Relaxed structures: C2/m AlNbO4(110) on I-42d CuGaS2(110)

1 cell of AlNbO4(110) on 1 of CuGaS2(110), with [001] along [1-11]; the film is strained by +2.0% and −1.8% in the plane and −0.2% along its normal. The learned potential PET-MAD placed the film on the substrate, for up to three pairs of terminations. DFT then relaxed up to 6 Å on each side of the interface, with the rest of the substrate held and the rest of the film rigid, and the same atoms of each slab alone.

The interface (12 Al, 12 Cu, 12 Ga, 12 Nb, 48 O and 24 S atoms), relaxed in r2SCAN+rVV10:
120
Lattice="6.4373 0 0 -2.0646 6.0972 0 0 0 57.6" pbc="T T F"
S 3.248 2.337 7.287
S -1.048 5.406 7.611
Ga 2.928 0.373 8.132
Cu 5.068 3.237 8.14
Cu 2.353 2.87 9.308
S 0.088 2.283 9.519
S 2.195 5.25 9.486
Ga 4.312 6.092 9.484
Cu 1.143 6.093 11.348
S 3.263 2.287 11.353
Ga -1.013 3.061 11.363
S -1.018 5.346 11.37
Cu 0 0 13.239
S 0.029 2.285 13.24
Ga 2.186 3.049 13.239
S 2.218 5.337 13.237
Ga 3.219 0 15.115
S 3.25 2.288 15.116
Cu -1.032 3.049 15.115
S -1.003 5.334 15.113
Ga 0 0 16.99
S 0.031 2.288 16.989
Cu 2.186 3.049 16.99
S 2.216 5.334 16.992
Cu 3.219 0 18.866
S 3.248 2.285 18.864
Ga -1.032 3.049 18.866
S -1.001 5.337 18.868
Cu 0 0 20.742
S 0.029 2.285 20.744
Ga 2.186 3.049 20.742
S 2.218 5.337 20.74
Ga 3.219 0 22.618
S 3.25 2.288 22.619
Cu -1.032 3.049 22.618
S -1.003 5.334 22.616
Ga 0.02 0.037 24.477
S -0.001 2.312 24.473
Cu 2.17 3.035 24.508
S 2.25 5.327 24.51
Ga 5.299 3.078 26.316
S -0.886 5.357 26.299
S 3.167 2.238 26.42
Cu 1.337 6.072 26.501
Cu 6.232 0.209 27.739
S -0.197 2.398 28.206
Ga 1.979 3.015 28.229
S 2.364 5.236 28.425
O 2.062 2.29 29.979
O -1.128 6.068 30.426
O 4.396 1.209 30.487
Al 2.635 0.64 30.707
Nb 3.549 5.735 30.794
O 1.307 5.098 31.165
O 3.651 3.915 31.397
Nb 1.49 3.297 31.617
O -0.241 2.837 31.736
Al 4.483 2.344 31.968
O 2.654 1.558 32.278
O 5.479 0.386 32.558
O 1.838 3.48 33.546
O 4.443 2.437 33.853
Al 2.64 1.757 34.146
O 0.985 1.094 34.417
Nb 5.687 0.683 34.461
O 3.486 0.155 34.614
O 3.664 5.005 35.053
Nb 1.463 4.47 35.196
O -0.272 4.062 35.328
Al 4.486 3.418 35.549
O 2.698 2.723 35.768
O 5.266 1.691 36.109
O 1.823 4.648 37.112
O 4.395 3.619 37.454
Al 2.605 2.923 37.673
O 0.924 2.282 37.895
Nb 5.627 1.871 38.025
O 3.417 1.321 38.184
O 5.697 0.092 38.601
Nb 1.421 5.64 38.761
O -0.314 5.232 38.892
Al 4.443 4.588 39.114
O 2.655 3.893 39.332
O 5.224 2.861 39.674
O 1.781 5.818 40.676
O 4.353 4.789 41.019
Al 2.562 4.093 41.237
O 0.882 3.452 41.459
Nb -0.852 3.041 41.589
O 3.375 2.491 41.748
O 5.654 1.262 42.166
Nb 3.443 0.713 42.325
O 1.708 0.305 42.457
Al 4.401 5.758 42.678
O 2.613 5.064 42.897
O -1.256 4.031 43.238
O 3.803 0.891 44.241
O 4.31 5.959 44.583
Al 2.52 5.263 44.802
O 0.839 4.622 45.024
Nb -0.894 4.211 45.154
O 3.332 3.661 45.313
O 5.574 2.419 45.714
Nb 3.374 1.88 45.822
O 1.636 1.506 45.941
Al -0.009 0.806 46.229
O 4.625 0.142 46.484
O -1.256 5.189 46.825
O 3.604 2.161 47.744
O -0.091 1.075 48.084
Al 4.612 0.215 48.388
O 0.868 5.759 48.623
O 3.407 4.783 48.939
Nb -0.901 5.433 48.877
Nb 3.475 2.921 49.393
O -0.848 3.61 49.574
Al 0.028 1.961 49.686
O 4.648 1.407 49.947
O 1.73 2.705 49.897
O 0.75 0.385 50.316

The strained slab of C2/m AlNbO4(110) alone (12 Al, 12 Nb and 48 O atoms), relaxed in r2SCAN+rVV10:
72
Lattice="6.4373 0 0 -2.0646 6.0972 0 0 0 33.6" pbc="T T F"
O 1.892 2.211 6.658
O 4.435 1.204 7.044
O -1.152 5.996 7.099
Al 2.614 0.641 7.294
O 1.427 5.09 7.405
Nb 3.536 5.778 7.564
O 3.615 3.909 8.03
Nb 1.497 3.266 8.102
O -0.266 2.909 8.364
Al 4.48 2.388 8.586
O 2.721 1.531 8.894
O 5.485 0.405 9.235
O 1.841 3.508 10.15
O 4.463 2.456 10.486
Al 2.65 1.802 10.746
O 1.002 1.106 11.04
Nb 5.707 0.709 11.151
O 3.506 0.183 11.253
O 3.683 5.031 11.709
Nb 1.471 4.488 11.82
O -0.263 4.08 11.952
Al 4.494 3.436 12.173
O 2.706 2.742 12.392
O 5.274 1.709 12.733
O 1.832 4.666 13.736
O 4.403 3.637 14.078
Al 2.613 2.941 14.296
O 0.932 2.3 14.518
Nb 5.636 1.889 14.648
O 3.425 1.339 14.807
O 5.705 0.111 15.225
Nb 1.429 5.658 15.384
O -0.306 5.25 15.516
Al 4.452 4.606 15.737
O 2.664 3.912 15.956
O 5.232 2.879 16.298
O 1.789 5.836 17.3
O 4.361 4.807 17.643
Al 2.571 4.111 17.861
O 0.89 3.47 18.083
Nb -0.844 3.059 18.213
O 3.383 2.51 18.372
O 5.663 1.281 18.789
Nb 3.451 0.731 18.949
O 1.717 0.323 19.081
Al 4.409 5.776 19.302
O 2.621 5.082 19.521
O -1.248 4.049 19.862
O 3.812 0.909 20.865
O 4.319 5.977 21.207
Al 2.528 5.282 21.426
O 0.848 4.641 21.647
Nb -0.886 4.229 21.777
O 3.341 3.68 21.936
O 5.583 2.437 22.338
Nb 3.382 1.898 22.445
O 1.644 1.524 22.564
Al 0 0.825 22.852
O 4.634 0.161 23.108
O -1.248 5.207 23.448
O 3.612 2.179 24.368
O -0.083 1.094 24.708
Al 4.62 0.234 25.012
O 0.876 5.777 25.246
Nb -0.893 5.451 25.5
O 3.415 4.801 25.562
Nb 3.483 2.939 26.017
O -0.84 3.628 26.198
Al 0.036 1.979 26.31
O 1.739 2.723 26.521
O 4.656 1.425 26.571
O 0.758 0.403 26.939
